Relaxed crystal structures

Sr2NiUO6 (P21/c), relaxed in r2SCAN+U:
{"group": "P2_1/n", "cell": {"a": 5.773, "b": 5.791, "c": 8.15, "beta": 90.29}, "sites": [["Sr", "4e", 0.9928, 0.0324, 0.2517], ["Ni", "2b", 0.5, 0, 0], ["U", "2c", 0, 0.5, 0], ["O", "4e", 0.0717, 0.4842, 0.2495], ["O", "4e", 0.7158, 0.2857, 0.0363], ["O", "4e", 0.2145, 0.2167, 0.9614]]}

SrNiHf2O6 (C2/m), relaxed in r2SCAN+U:
{"group": "C2/m", "cell": {"a": 5.486, "b": 9.341, "c": 6.394, "beta": 111.8}, "sites": [["Ni", "2a", 0, 0, 0], ["Hf", "4g", 0, 0.3321, 0], ["Sr", "2d", 0, 0.5, 0.5], ["O", "4i", 0.7146, 0, 0.1948], ["O", "8j", 0.2471, 0.1641, 0.1759]]}

Ca2NiUO6 (R3), relaxed in r2SCAN+U:
{"group": "R3", "cell": {"a": 5.665, "c": 14.004}, "sites": [["Ca", "3a", 0, 0, 0.285], ["Ca", "3a", 0, 0, 0.791], ["Ni", "3a", 0, 0, 0.0151], ["U", "3a", 0, 0, 0.5145], ["O", "9b", 0.0761, 0.3467, 0.0917], ["O", "9b", 0.6549, 0.9229, 0.5909]]}
